Relaxed structures from a DFT study of an O vacancy holding one H in amorphous Ga-Zn oxide (Ga:Zn = 1:1)

They can include metastable forms and reference structures, such as a clean host or a free molecule. Learned potentials proposed many of the starting structures, and made any amorphous part.

A periodic cell (Ga36HO89Zn36, charge +1), relaxed in r2SCAN:
162
Lattice="12.6926 0 0 0 12.6926 0 0 0 12.6926" pbc="T T T"
Zn 10.638 2.718 0.104
O 10.995 7.858 0.138
O 4.328 9.354 0.098
O 5.578 3.097 0.25
O 7.589 0.091 0.309
O 1.944 3.433 0.334
O 11.585 4.727 0.346
Ga 7.352 6.787 0.319
O 4.292 12.656 0.397
O 8.663 3.021 0.723
Ga 1.156 1.848 0.798
O 8.863 5.865 0.807
Ga 2.58 9.128 0.816
Zn 7.291 10.871 0.808
O 9.281 10.488 1.089
O 12.114 2.246 1.344
Ga 8.139 1.394 1.45
O 2.272 10.922 1.432
O 3.99 5.511 1.469
O 11.995 11.741 1.461
O 0.703 8.814 1.585
Ga 5.192 8.814 1.599
O 6.231 7.302 1.687
Ga 3.322 12.402 1.92
Zn 2.728 4.172 1.95
Ga 10.199 11.76 2.024
Ga 5.701 3.081 2.13
Ga 0.611 10.621 2.139
O 2.069 1.058 2.212
Zn 12.095 4.214 2.194
O 6.103 10.269 2.234
O 9.671 0.791 2.251
Zn 8.674 4.523 2.312
O 3.523 8.281 2.311
O 6.614 4.614 2.517
O 6.698 1.629 2.599
Ga 5.349 5.956 2.601
Ga 0.023 7.811 2.944
Zn 11.132 1.825 3.039
O 4.151 3.18 3.12
O 10.388 3.646 3.145
O 1.19 3.904 3.128
O 12.262 5.993 3.12
O 11.082 8.305 3.55
O 4.181 12.167 3.586
Zn 5.973 0.305 3.799
Zn 1.617 2.075 3.837
O 8.751 5.745 3.852
Zn 10.444 6.542 3.923
O 7.995 8.893 3.914
O 0.621 10.598 3.942
O 10.365 11.479 3.877
Ga 6.794 10.229 3.968
O 7.602 11.904 4.001
Ga 3.288 7.611 4.058
O 5.233 6.971 4.182
Zn 9.831 9.474 4.207
O 12.543 1.269 4.322
Ga 1.066 5.463 4.285
Zn 7.519 7.114 4.312
O 1.306 7.519 4.283
O 2.958 5.613 4.375
Zn 12.201 11.965 4.54
Ga 3.795 3.943 4.758
Zn 10.228 4.097 4.989
O 3.126 9.228 5.021
Ga 3.818 10.94 5.002
Ga 9.016 11.928 5.195
H 6.094 1.331 5.317
Zn 1.196 9.331 5.329
O 5.619 10.562 5.379
O 2.708 2.567 5.48
O 0.437 4.665 5.797
O 10.443 5.834 5.911
O 9.406 10.264 5.913
O 10.638 2.565 6.031
O 4.955 4.539 6.054
Zn 5.455 6.413 6.097
Ga 12.137 1.548 6.17
O 7.466 6.936 6.34
O 2.808 11.763 6.337
O 11.87 12.404 6.383
O 8.545 0.295 6.613
Zn 2.546 1.011 6.848
Ga 6.621 1.42 6.828
O 12.687 9.497 6.833
Zn 1.641 3.7 6.886
Ga 9.082 6.385 7.016
Zn 11.962 5.536 7.06
O 5.091 7.804 7.329
Zn 5.928 10.798 7.273
Zn 9.545 1.858 7.424
O 0.763 1.988 7.378
O 7.79 2.705 7.47
Ga 9.45 9.668 7.608
Ga 12.261 11.169 7.655
O 5.11 2.233 7.785
Ga 4.615 3.995 7.783
Zn 6.913 8.161 7.86
O 9.686 7.889 7.976
O 6.217 12.656 7.96
O 0.516 6.615 8.06
O 7.677 10.108 8.147
Ga 0.604 8.396 8.216
Ga 2.796 11.144 8.221
O 2.884 4.052 8.316
O 8.832 5.209 8.396
O 2.295 9.138 8.407
Zn 8.152 12.078 8.359
O 4.518 10.372 8.479
O 10.626 10.797 8.487
O 3.177 0.309 8.614
Ga 4.034 8.569 8.597
O 10.889 1.34 8.732
Ga 7.433 4.023 8.703
O 11.463 4.478 8.694
O 5.839 4.9 8.802
O 0.96 11.39 8.853
Ga 4.867 0.905 9.069
Zn 12.303 2.675 9.067
Zn 0.17 5.543 9.633
O 7.232 7.686 9.724
Ga 9.934 4.417 9.864
Zn 9.218 7.465 9.873
O 12.656 8.866 9.901
O 8.581 0.181 10.043
Zn 5.728 6.381 10.139
O 4.209 7.576 10.105
Ga 2.7 3.643 10.172
Zn 11.104 10.123 10.23
O 0.858 3.646 10.253
O 8.17 3.607 10.324
Ga 10.111 1.203 10.389
Zn 2.305 0.413 10.595
O 3.457 2.025 10.596
Ga 1.286 10.194 10.562
O 5.768 0.845 10.654
Zn 7.29 9.309 10.745
O 2.831 11.224 10.709
O 10.125 6.035 10.78
O 9.484 9.297 10.797
O 10.644 2.965 10.861
O 3.48 5.069 11.01
Zn 2.658 6.916 10.989
Ga 7.204 12.586 11.223
O 0.801 6.282 11.303
O 12.421 10.821 11.475
O 6.517 10.864 11.519
O 1.829 8.742 11.829
O 6.43 5.632 11.894
Zn 12.687 7.997 11.85
Zn 4.432 11.05 11.856
O 10.633 0.557 12.024
O 0.99 0.708 12.045
Zn 4.657 1.592 12.126
Zn 7.405 3.817 12.079
Zn 0.62 4.491 12.107
Ga 12.183 12.382 12.354
Zn 4.644 4.837 12.473
Ga 10.445 6.078 12.6
O 7.803 8.503 12.591
Ga 9.581 9.053 12.653

A periodic cell (Ga36HO89Zn36, charge +1), relaxed in HSE06:
162
Lattice="12.6926 0 0 0 12.6926 0 0 0 12.6926" pbc="T T T"
Zn 10.636 2.72 0.102
O 10.998 7.854 0.133
O 4.32 9.362 0.108
O 7.584 0.099 0.309
O 5.577 3.094 0.257
O 1.93 3.434 0.347
O 11.588 4.735 0.346
Ga 7.355 6.778 0.325
O 4.28 12.66 0.405
O 8.657 3.017 0.72
Ga 1.15 1.849 0.802
O 8.868 5.869 0.813
Ga 2.576 9.135 0.824
Zn 7.295 10.879 0.813
O 9.286 10.485 1.089
O 12.11 2.248 1.343
Ga 8.135 1.398 1.45
O 11.991 11.731 1.45
O 3.995 5.501 1.471
O 2.268 10.92 1.451
O 0.701 8.815 1.598
Ga 5.187 8.811 1.597
O 6.222 7.301 1.674
Ga 3.313 12.405 1.924
Zn 2.73 4.166 1.957
Ga 10.199 11.765 2.013
Ga 5.706 3.09 2.133
Ga 0.603 10.618 2.141
O 9.665 0.789 2.241
O 2.069 1.064 2.211
Zn 12.094 4.221 2.196
O 6.109 10.252 2.234
Zn 8.674 4.532 2.315
O 3.521 8.271 2.301
O 6.613 4.622 2.52
O 6.701 1.64 2.602
Ga 5.346 5.96 2.598
Zn 11.124 1.831 3.033
Ga 0.023 7.811 2.951
O 4.163 3.188 3.127
O 10.387 3.65 3.145
O 1.188 3.908 3.134
O 12.273 5.996 3.128
O 11.087 8.3 3.568
O 4.181 12.164 3.582
Zn 5.97 0.314 3.801
Zn 1.606 2.079 3.837
O 8.766 5.739 3.868
Zn 10.465 6.535 3.948
O 7.987 8.895 3.933
O 0.597 10.598 3.938
O 10.347 11.488 3.865
Ga 3.284 7.612 4.046
Ga 6.783 10.224 3.97
O 7.586 11.897 4.015
O 5.226 6.968 4.176
Zn 9.826 9.482 4.185
O 12.535 1.266 4.321
Ga 1.073 5.465 4.286
Zn 7.535 7.109 4.323
O 1.312 7.517 4.277
O 2.96 5.613 4.363
Zn 12.18 11.964 4.542
Ga 3.792 3.946 4.759
Zn 10.18 4.089 4.989
O 3.125 9.233 4.995
Ga 3.816 10.94 4.996
Ga 9.003 11.92 5.194
H 6.092 1.36 5.326
Zn 1.196 9.332 5.315
O 5.609 10.556 5.375
O 2.713 2.566 5.477
O 0.466 4.689 5.811
O 10.438 5.822 5.924
O 9.434 10.271 5.904
O 10.641 2.561 6.02
O 4.937 4.546 6.061
Zn 5.451 6.42 6.093
Ga 12.136 1.545 6.163
O 7.469 6.923 6.342
O 2.813 11.756 6.335
O 11.89 12.404 6.389
O 8.542 0.292 6.607
Zn 2.533 0.998 6.848
Ga 6.628 1.427 6.835
O 0.01 9.494 6.835
Zn 1.655 3.69 6.883
Ga 9.082 6.381 7.021
Zn 11.968 5.534 7.061
O 5.098 7.806 7.336
Zn 5.919 10.804 7.27
Zn 9.547 1.852 7.407
O 0.758 1.991 7.367
O 7.797 2.713 7.459
Ga 9.455 9.671 7.592
Ga 12.271 11.159 7.65
O 5.133 2.242 7.807
Ga 4.622 3.995 7.787
Zn 6.923 8.159 7.858
O 9.667 7.893 7.97
O 6.216 12.661 7.951
O 0.506 6.627 8.067
O 7.683 10.113 8.112
Ga 0.618 8.401 8.219
Ga 2.799 11.139 8.217
O 2.896 4.042 8.321
O 8.833 5.207 8.397
O 2.306 9.133 8.394
Zn 8.142 12.078 8.358
O 4.515 10.369 8.477
O 10.638 10.782 8.476
O 3.185 0.305 8.608
Ga 4.038 8.567 8.596
O 10.876 1.349 8.737
Ga 7.438 4.021 8.697
O 11.458 4.483 8.702
O 5.849 4.899 8.797
O 0.969 11.379 8.844
Ga 4.869 0.899 9.065
Zn 12.292 2.683 9.063
Zn 0.18 5.54 9.627
O 7.233 7.694 9.726
Ga 9.929 4.421 9.868
Zn 9.218 7.47 9.872
O 12.672 8.873 9.901
O 8.569 0.187 10.045
Zn 5.737 6.384 10.134
O 4.209 7.57 10.097
O 0.863 3.648 10.248
Ga 2.702 3.64 10.172
Zn 11.109 10.121 10.22
O 8.167 3.606 10.315
Ga 10.1 1.208 10.388
Zn 2.305 0.411 10.602
O 3.45 2.023 10.599
Ga 1.286 10.199 10.57
O 5.754 0.817 10.653
O 2.826 11.225 10.713
O 10.106 6.032 10.79
Zn 7.303 9.3 10.771
O 9.495 9.296 10.807
O 10.629 2.966 10.861
O 3.476 5.059 11.017
Zn 2.665 6.912 10.993
Ga 7.201 12.583 11.228
O 0.805 6.283 11.298
O 12.422 10.832 11.462
O 6.528 10.862 11.53
Zn 0.002 7.993 11.843
O 1.828 8.75 11.841
O 6.435 5.633 11.896
Zn 4.428 11.055 11.866
O 10.637 0.556 12.009
O 0.984 0.71 12.054
Zn 4.659 1.59 12.124
Zn 7.404 3.814 12.073
Zn 0.623 4.494 12.103
Ga 12.181 12.384 12.349
Zn 4.65 4.836 12.474
Ga 10.444 6.078 12.601
O 7.822 8.483 12.593
Ga 9.589 9.049 12.657

A periodic cell (Ga36HO89Zn36, net moment 1 μB), relaxed in r2SCAN:
162
Lattice="12.6926 0 0 0 12.6926 0 0 0 12.6926" pbc="T T T"
O 10.966 7.894 0.13
O 4.274 9.381 0.064
Zn 10.656 2.776 0.157
O 5.597 3.038 0.197
O 7.559 0.029 0.316
O 1.944 3.48 0.368
O 11.602 4.797 0.415
Ga 7.33 6.789 0.352
O 4.31 12.61 0.416
O 8.679 2.977 0.698
Ga 1.172 1.869 0.762
Ga 2.507 9.227 0.756
Zn 7.244 10.766 0.757
O 8.856 5.912 0.913
O 9.236 10.466 1.092
Ga 8.167 1.339 1.416
O 12.146 2.285 1.357
O 2.224 10.988 1.398
O 3.978 5.461 1.521
O 11.937 11.764 1.491
O 6.086 7.269 1.607
Ga 5.12 8.806 1.568
O 0.61 8.915 1.624
Ga 3.332 12.403 1.941
Zn 2.759 4.117 2.043
Ga 5.737 3.018 2.07
Ga 10.151 11.689 2.083
O 2.061 1.053 2.178
O 3.396 8.374 2.242
O 6.064 10.222 2.247
Ga 0.595 10.711 2.192
O 9.645 0.731 2.309
Zn 12.119 4.247 2.256
Zn 8.662 4.5 2.333
O 6.644 4.568 2.382
O 6.753 1.596 2.593
Ga 5.355 5.897 2.639
Ga 12.516 7.902 2.936
Zn 11.083 1.844 2.997
O 4.17 3.053 3.04
O 10.394 3.661 3.124
O 1.223 3.891 3.196
O 12.349 6.03 3.213
O 10.778 8.228 3.315
O 4.193 12.178 3.624
Zn 6.011 0.284 3.793
Zn 1.558 2.006 3.805
Ga 2.753 7.962 3.904
O 10.32 11.369 3.937
Zn 10.415 6.487 3.998
O 7.873 8.734 3.963
Ga 6.741 10.124 4.002
O 0.718 10.929 3.97
O 7.579 11.81 4.036
O 8.759 5.533 4.053
O 5.513 6.724 4.233
O 12.454 1.339 4.317
Ga 1.12 5.423 4.315
O 2.825 6.162 4.328
Zn 9.672 9.345 4.285
O 0.939 8.019 4.372
Zn 7.419 6.917 4.546
Zn 12.073 12.058 4.585
Ga 4.329 2.762 4.881
Zn 9.961 4.132 4.989
O 3.09 9.347 5.038
Ga 3.86 11.001 5.093
Ga 8.973 11.848 5.243
H 6.361 1.284 5.382
Zn 1.155 9.711 5.443
O 2.64 2.149 5.466
O 5.637 10.55 5.466
Zn 4.332 6.235 5.665
O 0.666 4.633 5.873
O 10.591 5.897 5.944
O 4.488 4.295 5.975
O 9.276 10.173 5.991
O 10.671 2.746 6.09
Ga 12.149 1.69 6.151
O 2.696 11.627 6.422
O 11.845 12.539 6.436
O 7.716 6.98 6.464
O 8.68 0.288 6.661
Zn 1.908 3.581 6.825
Zn 2.358 0.815 6.918
Ga 6.838 1.361 6.893
O 12.595 9.666 6.914
Zn 12.094 5.446 7.05
Ga 9.312 6.48 7.121
O 4.65 7.3 7.237
O 0.752 2.03 7.424
O 7.943 2.751 7.442
Zn 6.105 10.683 7.379
Zn 9.677 1.887 7.472
Ga 9.386 9.618 7.713
Ga 4.686 3.997 7.776
Zn 6.46 7.087 7.844
Ga 12.188 11.324 7.752
O 5.351 2.283 7.892
O 6.322 12.604 7.979
O 0.531 6.677 8.063
O 9.912 7.929 8.142
Ga 0.495 8.459 8.205
Ga 2.843 11.082 8.339
O 2.978 3.967 8.386
O 4.543 10.187 8.363
O 7.755 10.214 8.432
Zn 8.42 12.082 8.442
O 8.919 5.256 8.453
Ga 3.918 8.431 8.473
O 2.214 9.163 8.469
O 10.514 10.928 8.518
O 3.271 0.276 8.607
O 5.957 5.032 8.645
Ga 7.516 4.042 8.674
O 11.516 4.507 8.729
O 10.941 1.357 8.83
O 0.935 11.498 8.914
Ga 4.978 0.841 9
Zn 12.367 2.713 9.094
Zn 0.235 5.582 9.625
O 7.12 7.596 9.639
Ga 9.978 4.462 9.898
Zn 9.096 7.426 9.907
O 12.569 8.922 9.899
O 8.574 0.316 10.102
O 4.16 7.593 10.08
Ga 2.736 3.648 10.23
Zn 11.023 10.162 10.239
O 8.188 3.588 10.309
O 0.892 3.714 10.296
Zn 5.615 6.346 10.307
Zn 7.286 9.408 10.383
Ga 10.107 1.305 10.466
Ga 1.212 10.243 10.548
Zn 2.283 0.397 10.57
O 2.847 11.197 10.613
O 5.712 0.77 10.662
O 3.367 2.009 10.7
O 9.421 9.303 10.782
O 10.687 3.046 10.918
O 10.063 6.051 10.86
O 3.588 5.09 11.001
Zn 2.64 6.94 10.983
Ga 7.192 12.572 11.226
O 0.82 6.323 11.322
O 6.52 10.832 11.451
O 12.354 10.88 11.468
Zn 12.623 8.026 11.811
O 1.744 8.812 11.81
Zn 4.46 11.05 11.801
O 6.448 5.583 11.928
O 0.963 0.702 12.04
O 10.606 0.639 12.098
Zn 4.622 1.543 12.127
Zn 7.404 3.771 12.063
Zn 0.612 4.535 12.146
Ga 12.134 12.416 12.396
Zn 4.641 4.793 12.549
O 7.749 8.487 12.556
Ga 9.507 9.041 12.634
Ga 10.417 6.11 12.667

A periodic cell (Ga36HO89Zn36, net moment 1 μB), relaxed in HSE06:
162
Lattice="12.6926 0 0 0 12.6926 0 0 0 12.6926" pbc="T T T"
O 10.964 7.891 0.125
O 4.272 9.391 0.073
Zn 10.652 2.775 0.153
O 5.596 3.037 0.201
O 7.559 0.032 0.315
O 1.927 3.476 0.385
O 11.604 4.803 0.414
Ga 7.332 6.788 0.358
O 4.292 12.615 0.418
O 8.675 2.972 0.697
Ga 1.163 1.868 0.772
Ga 2.509 9.235 0.76
Zn 7.251 10.765 0.756
O 8.857 5.909 0.905
O 9.242 10.462 1.09
Ga 8.163 1.342 1.415
O 12.139 2.286 1.358
O 2.219 10.983 1.42
O 3.985 5.452 1.523
O 11.93 11.751 1.48
O 6.082 7.27 1.601
Ga 5.118 8.804 1.566
O 0.606 8.91 1.631
Ga 3.322 12.406 1.944
Zn 2.762 4.11 2.047
Ga 5.738 3.023 2.071
Ga 10.15 11.693 2.073
O 2.059 1.058 2.183
O 3.396 8.369 2.232
O 6.071 10.208 2.245
Ga 0.584 10.702 2.189
O 9.643 0.73 2.296
Zn 12.117 4.253 2.256
Zn 8.665 4.511 2.338
O 6.645 4.569 2.379
O 6.751 1.601 2.586
Ga 5.36 5.895 2.631
Ga 12.514 7.9 2.939
Zn 11.076 1.849 2.995
O 4.178 3.056 3.043
O 10.396 3.665 3.128
O 1.222 3.9 3.203
O 12.355 6.034 3.216
O 10.79 8.229 3.347
O 4.19 12.171 3.618
Zn 6.002 0.299 3.793
Zn 1.547 2.013 3.81
Ga 2.755 7.96 3.892
O 10.294 11.385 3.928
Zn 10.43 6.485 4.018
O 7.864 8.745 3.98
Ga 6.729 10.127 4.004
O 0.669 10.905 3.965
O 8.77 5.539 4.054
O 7.554 11.813 4.059
O 5.518 6.706 4.227
O 12.446 1.332 4.319
Ga 1.126 5.433 4.314
O 2.828 6.17 4.325
Zn 9.659 9.362 4.269
O 0.946 8.001 4.362
Zn 7.42 6.918 4.549
Zn 12.05 12.056 4.584
Ga 4.33 2.754 4.882
Zn 9.956 4.126 4.991
O 3.079 9.358 5.006
Ga 3.856 11.001 5.089
Ga 8.956 11.85 5.247
H 6.372 1.334 5.387
Zn 1.144 9.692 5.424
O 2.64 2.146 5.468
O 5.624 10.539 5.464
Zn 4.337 6.223 5.66
O 0.691 4.665 5.883
O 4.489 4.282 5.983
O 10.587 5.886 5.957
O 9.288 10.186 5.99
O 10.679 2.733 6.08
Ga 12.151 1.676 6.152
O 2.713 11.627 6.424
O 11.869 12.529 6.44
O 7.721 6.967 6.463
O 8.679 0.292 6.66
Zn 1.914 3.578 6.817
Zn 2.363 0.81 6.922
Ga 6.841 1.377 6.899
O 12.61 9.653 6.917
Zn 12.102 5.455 7.052
Ga 9.312 6.479 7.124
O 4.65 7.303 7.232
O 0.75 2.033 7.416
Zn 6.094 10.688 7.377
Zn 9.676 1.892 7.459
O 7.945 2.76 7.451
Ga 9.392 9.628 7.706
Ga 12.202 11.306 7.746
Ga 4.691 3.991 7.781
Zn 6.461 7.078 7.833
O 5.366 2.286 7.913
O 6.321 12.61 7.966
O 0.525 6.683 8.076
O 9.899 7.937 8.132
Ga 0.511 8.46 8.213
Ga 2.847 11.077 8.339
O 2.986 3.952 8.388
O 4.542 10.18 8.367
O 7.763 10.224 8.421
Zn 8.403 12.092 8.441
O 8.919 5.263 8.458
Ga 3.922 8.425 8.473
O 2.225 9.158 8.462
O 10.533 10.915 8.511
O 3.281 0.269 8.607
O 5.959 5.031 8.64
Ga 7.519 4.051 8.675
O 11.507 4.512 8.735
O 10.931 1.37 8.831
O 0.944 11.482 8.905
Ga 4.983 0.833 8.995
Zn 12.359 2.723 9.083
Zn 0.229 5.582 9.629
O 7.122 7.604 9.628
Ga 9.972 4.466 9.904
Zn 9.1 7.427 9.901
O 12.586 8.925 9.902
O 8.566 0.322 10.104
O 4.159 7.578 10.072
Ga 2.731 3.642 10.226
Zn 11.031 10.155 10.231
O 8.181 3.606 10.31
O 0.892 3.716 10.292
Zn 5.636 6.363 10.306
Zn 7.305 9.418 10.373
Ga 10.103 1.306 10.461
Zn 2.288 0.393 10.586
Ga 1.215 10.244 10.551
O 2.844 11.196 10.614
O 5.702 0.746 10.659
O 3.358 2.008 10.708
O 9.429 9.302 10.786
O 10.666 3.045 10.918
O 10.057 6.051 10.864
O 3.57 5.078 11.012
Zn 2.647 6.926 10.989
Ga 7.192 12.572 11.23
O 0.819 6.325 11.322
O 6.532 10.832 11.453
O 12.358 10.885 11.457
Zn 12.633 8.026 11.816
O 1.747 8.82 11.821
Zn 4.461 11.055 11.806
O 6.444 5.592 11.933
O 10.615 0.634 12.079
O 0.961 0.699 12.056
Zn 4.626 1.544 12.122
Zn 7.404 3.777 12.066
Zn 0.617 4.539 12.145
Ga 12.135 12.412 12.39
Zn 4.644 4.794 12.546
O 7.763 8.475 12.557
Ga 9.511 9.037 12.633
Ga 10.418 6.109 12.665

A periodic cell (Ga36HO89Zn36, charge -1), relaxed in r2SCAN:
162
Lattice="12.6926 0 0 0 12.6926 0 0 0 12.6926" pbc="T T T"
O 4.291 9.386 0.03
Zn 10.67 2.748 0.083
O 10.963 7.85 0.061
O 5.593 3.002 0.275
O 7.607 12.684 0.294
O 1.943 3.475 0.446
O 11.577 4.775 0.406
Ga 7.348 6.745 0.428
O 4.359 12.589 0.452
O 8.689 2.945 0.662
Ga 2.522 9.255 0.716
Ga 1.175 1.85 0.784
Zn 7.276 10.711 0.761
O 8.883 5.885 0.963
O 9.268 10.443 1.097
O 12.132 2.265 1.331
Ga 8.197 1.311 1.392
O 2.254 11.002 1.387
Ga 5.112 8.757 1.524
O 11.944 11.767 1.455
O 4.017 5.316 1.603
O 6.043 7.202 1.637
O 0.589 8.946 1.581
Ga 3.372 12.405 1.967
Ga 10.173 11.652 2.111
O 2.123 1.087 2.204
Ga 5.756 2.973 2.17
Zn 2.833 3.968 2.16
Zn 12.132 4.226 2.248
O 3.374 8.34 2.18
O 6.056 10.158 2.225
Ga 0.615 10.737 2.172
O 9.672 0.703 2.304
Zn 8.704 4.446 2.333
O 6.698 4.52 2.403
O 6.781 1.523 2.568
Ga 5.378 5.814 2.7
Ga 12.505 7.902 2.881
Zn 11.101 1.83 2.997
O 10.422 3.649 3.122
O 1.232 3.849 3.225
O 12.391 6.028 3.198
O 10.748 8.163 3.22
O 4.31 3.041 3.332
O 4.274 12.201 3.622
Zn 6.195 0.129 3.775
O 7.768 11.588 3.843
Zn 1.604 1.978 3.88
Ga 2.708 8.006 3.851
O 7.868 8.589 3.896
O 0.847 11.046 3.931
O 10.457 11.3 3.932
Zn 10.444 6.454 4.016
Ga 6.78 10.006 3.954
O 8.789 5.478 4.073
O 12.455 1.382 4.349
Ga 1.129 5.39 4.31
O 2.782 6.225 4.324
O 5.53 6.558 4.323
O 0.908 8.142 4.31
Zn 9.657 9.218 4.269
Zn 7.429 6.814 4.581
Zn 12.142 12.099 4.579
Zn 9.951 4.133 5.001
O 3.134 9.38 4.973
Ga 3.903 11.033 5.073
H 6.946 0.759 5.184
Ga 4.434 2.767 5.218
Ga 9.05 11.741 5.176
Zn 1.207 9.798 5.404
O 5.7 10.578 5.404
O 2.666 2.119 5.519
Zn 4.234 6.278 5.712
O 0.656 4.657 5.883
O 9.276 10.052 5.945
O 10.585 5.954 5.974
O 10.664 2.78 6.093
Ga 12.123 1.706 6.211
O 4.11 4.383 6.233
Ga 6.32 1.657 6.4
O 12.083 12.532 6.448
O 7.727 7.035 6.465
O 2.773 11.635 6.452
O 8.961 0.154 6.575
Zn 1.952 3.64 6.832
O 0.022 9.646 6.906
Zn 2.289 0.82 6.953
O 7.69 2.728 7.149
Zn 12.098 5.493 7.061
Ga 9.269 6.443 7.176
O 4.615 7.425 7.217
Zn 9.452 1.922 7.291
Zn 6.065 10.813 7.309
O 0.733 2.111 7.46
O 6.155 0.2 7.7
Ga 9.371 9.677 7.717
Zn 6.433 7.107 7.803
Ga 12.259 11.282 7.75
Ga 4.505 4.262 8.048
O 0.605 6.661 8.083
O 9.827 7.944 8.176
Ga 0.574 8.443 8.21
Zn 8.15 12.342 8.24
O 8.792 5.064 8.326
O 4.604 10.253 8.408
O 7.731 10.386 8.37
Ga 2.918 11.167 8.396
Ga 3.963 8.49 8.543
O 10.615 10.857 8.496
O 3.302 0.394 8.614
O 5.449 2.754 8.582
Ga 7.243 3.847 8.599
O 2.785 4.07 8.56
O 5.946 5.268 8.633
O 2.255 9.211 8.6
O 10.786 1.496 8.693
O 11.466 4.606 8.751
O 0.99 11.529 8.924
Ga 5.006 1.018 9.01
Zn 12.265 2.783 9.069
O 7.124 7.711 9.603
Zn 0.23 5.565 9.652
Ga 9.814 4.441 9.81
O 12.585 8.897 9.882
O 8.489 0.322 10.01
Zn 9.078 7.495 9.952
O 4.191 7.568 10.106
O 8.031 3.507 10.228
Zn 7.295 9.526 10.249
Zn 11.042 10.137 10.235
Ga 10.033 1.312 10.353
Ga 2.627 3.618 10.373
O 0.776 3.665 10.407
Zn 5.746 6.448 10.356
Ga 1.26 10.22 10.495
Zn 2.294 0.399 10.605
O 2.891 11.218 10.595
O 5.626 0.583 10.671
O 3.33 2.009 10.824
O 9.402 9.349 10.801
O 10.55 3.058 10.861
O 9.873 5.998 10.853
Zn 2.661 6.905 10.995
O 3.514 5.064 11.106
Ga 7.202 12.538 11.218
O 0.821 6.318 11.341
O 12.396 10.858 11.441
O 6.56 10.793 11.473
Zn 12.644 8.038 11.8
O 1.769 8.81 11.783
Zn 4.508 11.08 11.787
O 10.619 0.632 11.963
Zn 7.384 3.716 12.033
O 6.461 5.568 11.96
O 0.976 0.673 12.076
Zn 4.655 1.517 12.157
Zn 0.623 4.555 12.22
Ga 12.124 12.399 12.349
Zn 4.657 4.763 12.577
Ga 10.386 6.07 12.623
O 7.772 8.439 12.645
Ga 9.511 9.017 12.643
